Relaxed structures from a DFT study of an O vacancy holding one H in amorphous Ga-Zn oxide (Ga:Zn = 1:5)

They can include metastable forms and reference structures, such as a clean host or a free molecule. Learned potentials proposed many of the starting structures, and made any amorphous part.

A periodic cell (Ga12HO77Zn60, charge +1), relaxed in r2SCAN:
150
Lattice="12.428 0 0 0 12.428 0 0 0 12.428" pbc="T T T"
Zn 2.973 1.633 0.116
O 5.828 7.777 0.172
O 3.187 3.578 0.377
O 0.157 8.142 0.4
O 9.77 3.485 0.595
Zn 5.867 5.699 0.564
O 0.65 11.626 0.594
O 6.259 3.599 0.677
Zn 6.593 12.169 0.667
Zn 2.676 11.456 0.76
Zn 7.513 7.896 1.079
O 8.69 11.742 1.144
Zn 8.025 2.775 1.2
Zn 9.435 5.404 1.246
O 12.405 4.89 1.31
Zn 0.271 9.85 1.308
Zn 1.854 4.59 1.355
Ga 9.258 10.048 1.412
O 7.685 6.022 1.603
O 2.277 6.9 1.66
O 3.849 10.086 1.663
O 2.579 0.731 1.829
Zn 4.677 3.553 1.906
Zn 0.276 6.798 1.867
Zn 11.171 3.533 1.977
Zn 0.645 0.54 2.073
O 10.932 10.085 2.096
O 5.107 5.397 2.455
Zn 2.798 8.666 2.465
O 8.163 9.116 2.542
O 6.304 12.318 2.559
O 12.183 2.155 2.795
Zn 8.273 0.098 2.948
O 8.074 2.112 3.003
Zn 5.013 10.924 2.957
Zn 3.41 6.055 3.092
O 1.19 9.58 3.121
O 2.381 4.375 3.233
O 10 4.643 3.189
Zn 6.836 5.574 3.373
O 11.764 7.023 3.45
Zn 3.355 1.051 3.597
O 4.693 2.557 3.6
Ga 11.204 10.909 3.695
Zn 6.32 1.57 3.843
O 0.191 12.114 3.838
Zn 0.914 3.269 3.995
O 3.539 7.735 4.01
O 9.776 12.047 4.087
Zn 11.196 1.152 4.156
Zn 8.89 3.341 4.326
Ga 7.664 9.033 4.271
Zn 1.927 11.046 4.322
Ga 11.017 5.665 4.389
O 6.995 7.284 4.424
O 6.001 9.869 4.376
O 3.846 11.772 4.382
Zn 0.207 8.391 4.461
Zn 3.481 3.621 4.766
Zn 5.243 8.063 4.791
O 2.174 2.029 4.881
O 7.51 4.563 4.978
O 11.396 9.77 5.089
O 12.209 4.392 5.166
O 7.021 0.463 5.281
O 10.047 2.048 5.377
Zn 5.661 11.525 5.46
Zn 8.279 6.449 5.695
Zn 2.697 8.183 5.74
O 10.166 6.48 5.793
Zn 8.862 0.456 5.86
O 8.536 9.158 5.905
O 2.05 10.009 5.939
O 0.988 7.361 5.96
O 2.909 4.692 6.237
Zn 1.116 5.398 6.294
Ga 10.198 9.823 6.409
Zn 11.27 3.14 6.528
O 4.415 7.886 6.571
Zn 2.038 1.613 6.724
Zn 7.007 4.252 6.87
O 9.367 11.354 7.193
O 7.221 6.323 7.294
O 5.975 10.735 7.251
O 9.808 4.073 7.39
Zn 5.18 6.413 7.451
Zn 7.749 10.142 7.519
Ga 2.029 10.789 7.547
O 1.309 0.02 7.595
O 0.446 2.681 7.634
Zn 10.535 5.822 7.623
Zn 0.283 7.791 7.702
O 7.366 2.577 7.813
O 3.688 1.874 7.93
Zn 3.529 3.903 7.869
O 11.158 9.129 7.865
Zn 4.919 9.182 7.915
O 5.313 4.616 8.003
O 0.083 5.834 8.037
Zn 12.194 0.998 8.38
O 10.246 1.455 8.428
Ga 9.055 2.863 8.527
O 3.623 10.557 8.494
Zn 5.098 11.904 8.529
Zn 5.729 1.856 8.584
O 1.24 9.472 8.801
Ga 7.486 7.145 8.946
O 9.46 6.639 9.032
O 5.598 7.74 9.033
Zn 9.837 12.123 8.968
Zn 0.532 4.15 9.061
O 8.032 9.028 9.169
Zn 9.915 8.43 9.327
Ga 12.038 10.105 9.351
Zn 2.689 1.784 9.555
O 2.488 3.857 9.571
O 11.772 11.876 9.616
Zn 5.96 4.681 9.908
Zn 2.777 9.783 10.144
O 5.486 2.86 10.209
H 7.749 12.17 10.224
O 9.012 3.481 10.282
O 7.258 5.997 10.407
O 8.578 11.69 10.388
O 11.839 3.843 10.605
Zn 9.128 5.442 10.601
O 11.062 9.251 10.589
Zn 5.027 7.323 10.819
Zn 4.883 12.045 10.896
Zn 7.76 9.851 10.997
O 1.785 1.24 11.056
Ga 3.029 4.619 11.18
O 3.379 8.339 11.235
Ga 10.444 2.909 11.315
O 4.654 5.458 11.272
Zn 0.151 0.254 11.394
O 1.59 5.7 11.543
O 3.351 11.043 11.454
O 10.885 1.182 11.711
Ga 6.024 2.29 11.816
Zn 12.133 5.294 11.812
O 6.205 10.721 11.79
Zn 9.253 0.328 12.044
O 10.315 6.156 12.046
Zn 10.77 8.053 12.058
O 7.578 1.351 12.24
Zn 1.994 7.471 12.185
O 4.842 0.959 12.318
O 8.916 8.931 12.382
Zn 4.724 9.463 12.424

A periodic cell (Ga12HO77Zn60, charge +1), relaxed in HSE06:
150
Lattice="12.428 0 0 0 12.428 0 0 0 12.428" pbc="T T T"
Zn 4.722 9.467 0
Zn 2.967 1.646 0.12
O 5.835 7.784 0.164
O 3.182 3.588 0.376
O 0.154 8.149 0.406
O 9.776 3.486 0.595
Zn 5.872 5.708 0.566
O 0.648 11.621 0.597
O 6.26 3.6 0.685
Zn 6.596 12.177 0.668
Zn 2.674 11.454 0.759
Zn 7.519 7.898 1.072
O 8.7 11.743 1.14
Zn 8.028 2.777 1.197
Zn 9.444 5.406 1.247
O 12.409 4.897 1.314
Zn 0.255 9.854 1.324
Zn 1.865 4.624 1.355
Ga 9.253 10.05 1.417
O 7.695 6.028 1.601
O 2.275 6.897 1.661
O 3.844 10.081 1.664
O 2.577 0.73 1.825
Zn 4.679 3.561 1.915
Zn 0.271 6.806 1.87
Zn 11.18 3.537 1.975
Zn 0.651 0.537 2.079
O 10.919 10.087 2.108
O 5.112 5.403 2.452
Zn 2.796 8.665 2.476
O 8.162 9.119 2.543
O 6.309 12.309 2.559
O 12.183 2.156 2.796
Zn 8.28 0.107 2.932
O 8.074 2.114 3
Zn 5.007 10.924 2.96
Zn 3.419 6.062 3.089
O 1.188 9.571 3.126
O 2.392 4.38 3.233
O 10.008 4.642 3.189
Zn 6.84 5.587 3.369
O 11.765 7.018 3.457
Zn 3.356 1.054 3.595
O 4.696 2.552 3.601
Ga 11.2 10.912 3.699
Zn 6.324 1.562 3.836
O 0.186 12.108 3.834
Zn 0.921 3.272 3.989
O 3.55 7.736 4.01
Zn 11.191 1.15 4.143
O 9.777 12.05 4.081
Zn 8.892 3.342 4.323
Ga 7.666 9.028 4.266
Zn 1.922 11.036 4.331
Ga 11.018 5.662 4.39
O 6.996 7.287 4.427
O 6.01 9.868 4.371
O 3.844 11.772 4.377
Zn 0.191 8.389 4.472
Zn 3.471 3.609 4.767
Zn 5.246 8.077 4.799
O 2.17 2.025 4.881
O 7.506 4.56 4.978
O 11.392 9.78 5.092
O 12.212 4.394 5.161
O 7.017 0.47 5.288
O 10.054 2.048 5.372
Zn 5.674 11.52 5.455
Zn 8.27 6.434 5.695
Zn 2.703 8.178 5.735
O 10.157 6.464 5.787
Zn 8.863 0.458 5.851
O 8.542 9.167 5.891
O 2.058 10.002 5.944
O 0.994 7.364 5.966
O 2.904 4.683 6.24
Zn 1.115 5.401 6.294
Ga 10.196 9.827 6.407
Zn 11.275 3.14 6.525
O 4.417 7.878 6.57
Zn 2.034 1.61 6.729
Zn 7.003 4.246 6.874
O 5.972 10.72 7.246
O 9.363 11.346 7.191
O 7.224 6.32 7.303
O 9.824 4.065 7.4
Zn 5.194 6.419 7.465
Zn 7.747 10.135 7.51
Ga 2.021 10.779 7.547
O 1.294 0.001 7.569
O 0.445 2.672 7.641
Zn 10.531 5.82 7.621
Zn 0.301 7.789 7.711
O 7.375 2.582 7.829
O 3.681 1.875 7.931
Zn 3.532 3.901 7.869
O 11.157 9.13 7.856
Zn 4.911 9.174 7.911
O 5.313 4.615 8.002
O 0.081 5.836 8.04
Zn 12.187 0.981 8.362
O 10.242 1.445 8.413
Ga 9.066 2.858 8.527
O 3.612 10.545 8.491
Zn 5.083 11.893 8.51
Zn 5.738 1.866 8.606
O 1.233 9.472 8.802
O 9.456 6.639 9.029
Ga 7.487 7.139 8.953
O 5.6 7.739 9.038
Zn 9.836 12.12 8.963
Zn 0.529 4.149 9.064
O 8.026 9.023 9.168
Zn 9.906 8.433 9.3
Ga 12.03 10.096 9.344
Zn 2.688 1.81 9.563
O 2.491 3.869 9.577
O 11.768 11.861 9.611
Zn 5.95 4.685 9.908
Zn 2.779 9.788 10.147
O 5.493 2.863 10.226
H 7.739 12.169 10.212
O 9.034 3.477 10.278
O 7.262 5.99 10.404
O 8.567 11.698 10.377
O 11.846 3.838 10.616
Zn 9.132 5.44 10.593
O 11.068 9.221 10.568
Zn 5.013 7.324 10.822
Zn 4.885 12.053 10.91
Zn 7.76 9.857 10.998
O 1.786 1.239 11.058
Ga 3.028 4.624 11.185
O 3.372 8.345 11.241
Ga 10.452 2.909 11.32
O 4.65 5.461 11.27
Zn 0.15 0.255 11.399
O 1.591 5.702 11.545
O 3.352 11.049 11.453
O 10.878 1.18 11.703
Ga 6.02 2.295 11.83
Zn 12.134 5.288 11.819
O 6.206 10.725 11.794
Zn 9.243 0.329 12.033
O 10.316 6.157 12.044
Zn 10.772 8.053 12.053
O 7.574 1.356 12.243
Zn 1.985 7.47 12.186
O 4.84 0.97 12.325
O 8.921 8.944 12.385

A periodic cell (Ga12HO77Zn60, charge +1), relaxed in r2SCAN:
150
Lattice="12.428 0 0 0 12.428 0 0 0 12.428" pbc="T T T"
Zn 2.827 1.675 0.005
O 5.91 7.638 0.158
Zn 4.821 9.207 0.24
O 3.158 3.606 0.359
O 0.174 8.087 0.426
O 9.794 3.403 0.569
O 6.241 3.525 0.586
Zn 5.914 5.616 0.559
O 0.532 11.572 0.619
Zn 6.678 12.075 0.705
Zn 2.575 11.401 0.797
Zn 8.025 2.681 1.102
Zn 7.599 7.81 1.077
O 8.711 11.745 1.091
Zn 9.465 5.332 1.244
O 0.034 4.873 1.271
Zn 0.188 9.799 1.327
Zn 1.891 4.559 1.441
Ga 9.23 10.052 1.417
O 7.721 5.96 1.607
O 2.323 6.865 1.642
O 3.813 10.057 1.623
O 2.482 0.786 1.685
Zn 4.727 3.505 1.874
Zn 11.227 3.504 1.915
Zn 0.318 6.773 1.908
Zn 0.59 0.514 2.047
O 10.857 9.924 2.176
O 5.148 5.342 2.45
Zn 2.752 8.663 2.515
O 7.97 9.219 2.462
O 6.256 12.276 2.546
O 12.204 2.148 2.795
O 8.065 2.047 2.901
Zn 8.233 0.044 3.007
O 10.046 4.591 3.125
Zn 3.487 6.064 3.079
O 1.082 9.45 3.114
Zn 4.925 10.961 3.07
O 2.377 4.416 3.306
Zn 6.888 5.575 3.402
Zn 3.264 1.064 3.48
O 11.764 6.958 3.472
O 4.673 2.502 3.558
Ga 11.153 10.818 3.734
Zn 6.325 1.562 3.817
O 0.111 12.061 3.785
Zn 0.904 3.263 4.011
O 3.569 7.737 4.029
O 3.45 11.704 3.998
Zn 11.189 1.101 4.108
O 9.773 11.995 4.083
Zn 8.918 3.253 4.183
Ga 7.612 9.115 4.217
Zn 1.747 10.961 4.282
Ga 10.971 5.61 4.382
O 6.97 7.331 4.401
Zn 0.134 8.335 4.535
O 5.982 9.972 4.52
Zn 3.512 3.595 4.751
O 7.543 4.438 4.814
O 2.185 2.044 4.879
Zn 5.248 8.118 4.851
O 7.261 0.44 5.126
O 12.173 4.354 5.176
O 11.396 9.769 5.191
O 10.092 2.042 5.335
Zn 6.047 11.533 5.734
O 10.171 6.422 5.812
Zn 8.357 6.975 5.799
Zn 2.736 8.159 5.786
O 8.601 9.028 5.768
Zn 9.015 0.431 5.915
O 1.987 9.945 5.92
O 1.021 7.322 5.981
H 4.563 12.351 6.035
O 2.876 4.66 6.216
Zn 1.075 5.373 6.249
Zn 11.261 3.095 6.53
Ga 10.113 9.809 6.468
O 4.477 7.952 6.646
Zn 2.028 1.589 6.686
Zn 7.692 4.381 6.711
O 7.305 6.302 7.293
O 9.405 11.361 7.251
O 9.743 4.058 7.367
Zn 5.285 6.41 7.438
Ga 1.993 10.708 7.524
O 1.39 -0.001 7.573
O 0.477 2.661 7.623
O 7.453 2.651 7.648
Zn 10.567 5.787 7.63
Zn 0.281 7.749 7.707
O 6.154 10.908 7.663
Zn 4.5 12.182 7.676
O 11.126 9.066 7.893
Zn 3.361 4.218 7.952
O 0.095 5.774 8.034
Zn 5.094 9.284 7.984
O 3.858 1.611 8.058
O 5.218 4.618 8.088
Zn 5.657 2.526 8.216
Zn 12.291 0.967 8.401
O 10.321 1.451 8.35
Zn 7.86 10.69 8.403
Ga 9.069 2.795 8.542
O 3.617 10.597 8.469
O 1.249 9.39 8.772
Ga 7.526 7.11 8.996
O 5.647 7.716 9.037
Zn 0.5 4.099 9.081
O 9.501 6.565 9.052
Zn 9.959 12.192 9.128
O 8.086 8.916 9.32
Ga 12.044 10.036 9.339
Zn 9.957 8.353 9.413
Zn 2.725 1.757 9.587
O 2.483 3.817 9.585
O 11.89 11.823 9.58
Zn 5.957 4.683 9.978
O 5.567 2.822 10.113
Zn 2.763 9.761 10.129
O 8.552 11.499 10.193
O 9.006 3.401 10.28
O 7.298 5.942 10.437
O 11.797 3.834 10.606
Zn 9.165 5.365 10.61
O 11.152 9.18 10.628
Zn 5.027 7.312 10.796
O 1.572 1.41 10.976
Zn 7.817 9.859 11.079
Ga 2.985 4.659 11.195
Ga 10.452 2.819 11.304
O 4.625 5.464 11.269
O 3.45 8.417 11.305
O 2.877 11.243 11.309
Zn 4.674 11.7 11.268
Zn 0.132 0.17 11.392
O 1.565 5.799 11.364
O 10.775 1.045 11.54
Ga 5.984 2.195 11.72
Zn 9.086 0.18 11.774
Zn 12.162 5.298 11.79
O 6.137 10.604 11.873
O 4.673 0.974 12.111
O 10.324 6.108 12.057
Zn 10.79 8.003 12.099
O 7.496 1.251 12.202
Zn 2.008 7.489 12.183
O 8.954 8.881 12.418

A periodic cell (Ga12HO77Zn60, charge +1), relaxed in HSE06:
150
Lattice="12.428 0 0 0 12.428 0 0 0 12.428" pbc="T T T"
Zn 2.807 1.692 0.005
O 5.902 7.643 0.161
Zn 4.804 9.215 0.221
O 3.143 3.619 0.356
O 0.171 8.096 0.431
O 9.793 3.402 0.565
O 6.239 3.523 0.598
Zn 5.916 5.623 0.568
O 0.533 11.568 0.62
Zn 6.696 12.06 0.716
Zn 2.578 11.403 0.798
Zn 8.025 2.676 1.106
Zn 7.59 7.817 1.072
O 8.718 11.737 1.096
Zn 9.467 5.333 1.243
O 0.034 4.881 1.275
Zn 0.176 9.802 1.343
Zn 1.901 4.606 1.439
Ga 9.23 10.047 1.425
O 7.728 5.97 1.608
O 2.317 6.857 1.644
O 3.809 10.044 1.625
O 2.479 0.787 1.678
Zn 4.725 3.512 1.884
Zn 11.23 3.508 1.909
Zn 0.303 6.783 1.908
Zn 0.594 0.51 2.05
O 10.85 9.929 2.187
O 5.15 5.345 2.452
Zn 2.749 8.658 2.524
O 7.975 9.216 2.467
O 6.254 12.267 2.547
O 12.199 2.148 2.788
O 8.062 2.046 2.904
Zn 8.233 0.048 3.011
O 10.054 4.591 3.122
Zn 3.493 6.07 3.083
O 1.082 9.444 3.12
Zn 4.917 10.957 3.071
O 2.388 4.418 3.302
Zn 6.893 5.585 3.402
Zn 3.258 1.062 3.475
O 11.762 6.957 3.479
O 4.672 2.495 3.56
Ga 11.153 10.821 3.739
Zn 6.322 1.551 3.816
O 0.108 12.058 3.781
Zn 0.904 3.273 3.994
O 3.574 7.739 4.033
O 3.442 11.704 3.99
Zn 11.182 1.099 4.091
O 9.775 11.996 4.081
Zn 8.918 3.256 4.177
Ga 7.61 9.108 4.214
Zn 1.745 10.955 4.29
Ga 10.971 5.609 4.38
O 6.967 7.335 4.407
Zn 0.124 8.333 4.544
O 5.989 9.969 4.518
Zn 3.497 3.58 4.752
O 7.55 4.444 4.813
O 2.169 2.039 4.869
Zn 5.247 8.13 4.859
O 7.258 0.436 5.131
O 12.177 4.359 5.168
O 11.393 9.777 5.193
O 10.101 2.041 5.329
Zn 6.056 11.523 5.741
O 10.163 6.408 5.806
Zn 8.356 6.986 5.804
Zn 2.739 8.166 5.785
O 8.613 9.031 5.752
Zn 9.014 0.439 5.909
O 1.985 9.947 5.931
O 1.028 7.325 5.987
H 4.547 12.33 6.024
O 2.863 4.635 6.227
Zn 1.074 5.376 6.251
Zn 11.263 3.101 6.52
Ga 10.112 9.815 6.465
O 4.478 7.949 6.648
Zn 1.991 1.587 6.672
Zn 7.705 4.38 6.707
O 7.313 6.305 7.3
O 9.398 11.355 7.25
O 9.757 4.055 7.37
Zn 5.301 6.417 7.448
Ga 1.99 10.708 7.53
O 0.472 2.653 7.626
O 7.472 2.65 7.638
Zn 10.563 5.788 7.627
O 1.389 12.424 7.576
Zn 0.298 7.747 7.716
O 6.148 10.909 7.671
Zn 4.494 12.181 7.676
O 11.127 9.07 7.884
Zn 3.377 4.203 7.955
O 0.092 5.776 8.037
Zn 5.087 9.282 7.986
O 3.881 1.607 8.072
O 5.221 4.621 8.091
Zn 5.68 2.529 8.223
O 10.315 1.443 8.348
Zn 12.28 0.958 8.399
Zn 7.854 10.697 8.407
Ga 9.079 2.794 8.537
O 3.609 10.593 8.469
O 1.243 9.396 8.775
O 9.498 6.571 9.046
Ga 7.527 7.113 9.001
O 5.649 7.717 9.043
Zn 0.501 4.099 9.085
Zn 9.958 12.186 9.125
O 8.078 8.92 9.319
Ga 12.037 10.027 9.334
Zn 9.946 8.362 9.385
Zn 2.722 1.757 9.583
O 2.489 3.813 9.589
O 11.881 11.806 9.578
Zn 5.96 4.694 9.976
O 5.66 2.826 10.11
Zn 2.763 9.76 10.131
O 8.548 11.505 10.193
O 9.029 3.408 10.267
O 7.303 5.954 10.438
O 11.81 3.82 10.618
Zn 9.166 5.372 10.601
O 11.157 9.148 10.608
Zn 5.021 7.304 10.801
O 1.57 1.386 10.967
Zn 7.82 9.865 11.081
Ga 2.983 4.659 11.194
Ga 10.454 2.82 11.303
O 4.622 5.455 11.262
O 3.44 8.405 11.298
O 2.909 11.221 11.324
Zn 4.689 11.731 11.267
Zn 0.12 0.166 11.395
O 1.564 5.794 11.361
O 10.764 1.047 11.532
Ga 5.99 2.204 11.729
Zn 9.078 0.183 11.779
Zn 12.161 5.285 11.795
O 6.133 10.61 11.876
O 4.65 1.013 12.066
O 10.325 6.107 12.055
Zn 10.791 8.001 12.094
O 7.486 1.244 12.22
Zn 1.997 7.48 12.182
O 8.956 8.89 12.423

A periodic cell (Ga12HO77Zn60, charge +1), relaxed in r2SCAN:
150
Lattice="12.428 0 0 0 12.428 0 0 0 12.428" pbc="T T T"
Zn 2.616 1.76 0.041
Zn 4.678 9.399 0.056
O 5.784 7.714 0.169
O 3.054 3.651 0.41
O 0.108 8.128 0.415
O 9.695 3.387 0.553
Zn 5.834 5.653 0.585
O 0.603 11.595 0.59
O 6.129 3.522 0.691
Zn 2.651 11.456 0.745
Zn 6.651 11.913 0.796
Zn 7.506 7.826 1.018
O 8.688 11.723 1.08
Zn 7.935 2.68 1.172
Zn 9.399 5.335 1.226
O 12.346 4.896 1.287
Zn 0.21 9.837 1.327
Zn 1.796 4.681 1.443
Ga 9.241 10.026 1.387
O 7.653 5.961 1.582
O 2.569 0.788 1.718
O 2.225 6.853 1.653
O 3.806 10.081 1.675
Zn 11.137 3.498 1.935
Zn 0.199 6.816 1.883
Zn 0.64 0.511 2.05
Zn 4.556 3.557 1.956
O 10.873 10.005 2.142
O 8.018 9.152 2.435
O 5.088 5.381 2.458
Zn 2.736 8.664 2.47
O 6.26 12.265 2.611
O 12.206 2.153 2.745
Zn 8.278 0.09 2.942
O 8.055 2.067 2.971
Zn 3.418 6.073 3.107
O 1.097 9.497 3.121
Zn 4.893 10.935 3.11
O 9.984 4.592 3.158
O 2.417 4.369 3.268
Zn 6.841 5.51 3.393
O 11.689 7.003 3.463
Zn 3.282 1.059 3.564
O 4.671 2.514 3.619
Ga 11.157 10.859 3.726
O 0.137 12.084 3.784
Zn 6.316 1.563 3.871
Zn 0.922 3.249 3.981
O 3.542 7.757 3.997
Zn 11.208 1.131 4.098
O 9.76 12.03 4.078
Ga 7.654 8.983 4.176
O 3.572 11.751 4.245
Zn 8.877 3.292 4.311
Zn 1.81 10.985 4.301
Ga 10.978 5.612 4.383
O 6.972 7.242 4.388
O 6.009 9.862 4.433
Zn 0.119 8.354 4.519
Zn 3.498 3.602 4.81
Zn 5.246 8.027 4.804
O 2.168 2.045 4.911
O 7.417 4.406 4.892
O 12.234 4.385 5.134
O 11.379 9.788 5.162
O 7.177 0.495 5.269
O 10.111 2.053 5.332
Zn 6.315 11.328 5.636
Zn 2.693 8.16 5.739
O 10.177 6.424 5.808
Zn 8.332 6.818 5.812
O 8.591 8.961 5.751
Zn 9.018 0.461 5.923
O 1.979 9.945 5.929
O 0.989 7.312 5.953
O 2.952 4.703 6.271
Zn 1.132 5.363 6.297
Ga 10.092 9.771 6.433
Zn 11.379 3.093 6.487
O 4.422 7.86 6.572
Zn 2.133 1.587 6.755
Zn 7.075 4.28 6.785
O 9.361 11.324 7.212
O 7.213 6.294 7.283
O 9.933 4.035 7.352
Zn 5.151 6.346 7.42
O 6.166 10.668 7.428
Ga 2.067 10.73 7.524
O 7.47 2.551 7.631
O 0.521 2.654 7.629
Zn 10.594 5.791 7.622
O 1.432 12.419 7.606
Zn 0.298 7.746 7.702
Zn 3.496 3.866 7.901
Zn 5.033 9.129 7.913
O 11.121 9.054 7.861
O 3.786 1.865 8.018
O 5.319 4.544 8.003
O 0.129 5.781 8.054
O 10.342 1.386 8.287
Zn 7.844 10.641 8.344
Zn 12.323 0.952 8.39
Zn 5.856 1.825 8.43
Ga 9.15 2.786 8.379
O 3.678 10.491 8.46
Zn 5.049 11.925 8.474
O 1.262 9.422 8.778
O 9.461 6.564 9.005
Ga 7.471 7.097 8.967
O 5.561 7.628 9.042
Zn 0.536 4.072 9.087
Zn 9.933 12.174 9.115
O 8.022 8.903 9.303
Ga 12.035 10.027 9.304
Zn 9.913 8.354 9.357
O 2.508 3.789 9.624
O 11.85 11.806 9.572
Zn 2.82 1.701 9.704
Zn 5.883 4.776 9.847
O 6.413 2.885 10.144
Zn 2.791 9.768 10.127
O 8.483 11.509 10.136
H 7.423 2.993 10.188
O 8.953 3.354 10.177
O 7.277 5.954 10.435
O 11.73 3.805 10.582
Zn 9.138 5.37 10.555
O 11.114 9.165 10.578
Zn 4.973 7.294 10.835
Zn 4.88 12.01 10.888
O 1.485 1.305 10.97
Zn 7.768 9.87 11.054
Ga 2.928 4.657 11.206
O 4.625 5.372 11.242
Ga 10.378 2.803 11.284
O 3.349 8.333 11.268
Zn 12.42 0.16 11.39
O 4.327 1.41 11.433
O 1.496 5.771 11.407
O 3.306 11.073 11.428
O 10.627 1.018 11.515
Zn 8.904 0.194 11.738
Ga 5.87 2.268 11.81
Zn 12.09 5.253 11.784
O 6.126 10.69 11.829
O 10.268 6.095 12.03
Zn 10.744 7.994 12.045
Zn 1.91 7.489 12.178
O 7.292 1.202 12.328
O 8.918 8.882 12.378

A periodic cell (Ga12HO77Zn60, charge +1), relaxed in HSE06:
150
Lattice="12.428 0 0 0 12.428 0 0 0 12.428" pbc="T T T"
Zn 2.631 1.767 0.041
Zn 4.678 9.407 0.055
O 5.788 7.721 0.162
O 3.054 3.659 0.404
O 0.106 8.133 0.421
O 9.7 3.389 0.553
Zn 5.841 5.662 0.59
O 0.602 11.589 0.588
O 6.136 3.521 0.699
Zn 2.647 11.454 0.737
Zn 6.667 11.92 0.799
Zn 7.507 7.831 1.015
O 8.696 11.721 1.083
Zn 7.942 2.677 1.176
Zn 9.404 5.337 1.227
O 12.352 4.9 1.291
Zn 0.196 9.84 1.34
Zn 1.807 4.7 1.437
Ga 9.24 10.026 1.393
O 7.661 5.969 1.583
O 2.565 0.785 1.711
O 2.226 6.856 1.653
O 3.801 10.077 1.671
Zn 11.144 3.502 1.933
Zn 0.199 6.82 1.886
Zn 0.643 0.506 2.05
Zn 4.564 3.561 1.965
O 10.863 10.01 2.153
O 8.022 9.151 2.436
O 5.093 5.384 2.456
Zn 2.737 8.664 2.482
O 6.263 12.257 2.614
O 12.202 2.151 2.743
Zn 8.28 0.092 2.943
O 8.054 2.064 2.973
Zn 3.423 6.077 3.097
O 1.096 9.491 3.123
Zn 4.888 10.937 3.107
O 9.991 4.592 3.157
O 2.423 4.372 3.262
Zn 6.843 5.52 3.396
O 11.693 6.999 3.469
Zn 3.276 1.058 3.56
O 4.671 2.505 3.618
Ga 11.158 10.861 3.731
O 0.133 12.079 3.778
Zn 6.316 1.553 3.87
Zn 0.925 3.253 3.972
O 3.551 7.754 3.996
Zn 11.201 1.127 4.084
O 9.764 12.03 4.077
Ga 7.654 8.976 4.171
O 3.565 11.749 4.236
Zn 8.876 3.295 4.309
Zn 1.805 10.98 4.309
Ga 10.98 5.611 4.381
O 6.969 7.246 4.392
O 6.02 9.864 4.427
Zn 0.111 8.352 4.527
Zn 3.484 3.589 4.806
Zn 5.247 8.044 4.81
O 2.159 2.04 4.907
O 7.41 4.401 4.893
O 12.235 4.386 5.128
O 11.375 9.794 5.164
O 7.177 0.49 5.275
O 10.117 2.053 5.327
Zn 6.32 11.32 5.639
Zn 2.698 8.153 5.733
O 8.603 8.961 5.732
O 10.166 6.403 5.802
Zn 8.328 6.829 5.819
Zn 9.018 0.466 5.921
O 1.984 9.935 5.929
O 0.994 7.314 5.959
O 2.944 4.688 6.272
Zn 1.13 5.365 6.298
Ga 10.09 9.774 6.43
Zn 11.379 3.098 6.481
O 4.425 7.859 6.572
Zn 2.117 1.583 6.756
Zn 7.067 4.278 6.785
O 9.352 11.312 7.211
O 7.215 6.3 7.291
O 9.948 4.025 7.371
Zn 5.165 6.359 7.436
O 6.158 10.665 7.43
Ga 2.049 10.719 7.519
O 0.512 2.644 7.633
O 7.471 2.561 7.649
Zn 10.589 5.787 7.62
O 1.398 12.397 7.566
Zn 0.315 7.743 7.711
Zn 3.505 3.862 7.9
Zn 5.022 9.129 7.913
O 11.119 9.056 7.854
O 3.768 1.861 8.011
O 5.319 4.551 8.009
O 0.126 5.783 8.056
O 10.323 1.372 8.275
Zn 7.833 10.643 8.348
Zn 12.302 0.933 8.363
Ga 9.152 2.783 8.384
O 3.658 10.486 8.449
Zn 5.014 11.926 8.443
Zn 5.869 1.823 8.463
O 1.252 9.421 8.778
O 9.456 6.566 8.999
Ga 7.469 7.1 8.973
O 5.562 7.634 9.049
Zn 0.532 4.067 9.087
Zn 9.933 12.161 9.108
Zn 9.904 8.359 9.332
O 8.017 8.904 9.304
Ga 12.027 10.017 9.3
O 2.51 3.798 9.627
O 11.844 11.791 9.571
Zn 2.818 1.72 9.708
Zn 5.888 4.779 9.851
Zn 2.793 9.777 10.127
O 8.483 11.511 10.137
O 6.432 2.896 10.162
H 7.437 3.005 10.197
O 8.963 3.354 10.177
O 7.281 5.957 10.431
Zn 9.141 5.376 10.547
O 11.733 3.8 10.592
O 11.12 9.133 10.559
Zn 4.957 7.292 10.839
Zn 4.893 12.02 10.896
O 1.495 1.301 10.977
Zn 7.773 9.874 11.057
Ga 2.929 4.658 11.205
O 4.622 5.373 11.237
Ga 10.379 2.806 11.287
O 3.341 8.341 11.269
Zn 12.424 0.164 11.387
O 4.348 1.419 11.444
O 1.499 5.766 11.413
O 3.317 11.08 11.422
O 10.627 1.025 11.511
Zn 8.912 0.193 11.741
Ga 5.885 2.275 11.819
Zn 12.091 5.246 11.79
O 6.131 10.698 11.836
O 10.27 6.096 12.03
Zn 10.746 7.994 12.044
Zn 1.902 7.485 12.176
O 7.299 1.204 12.331
O 8.924 8.893 12.384
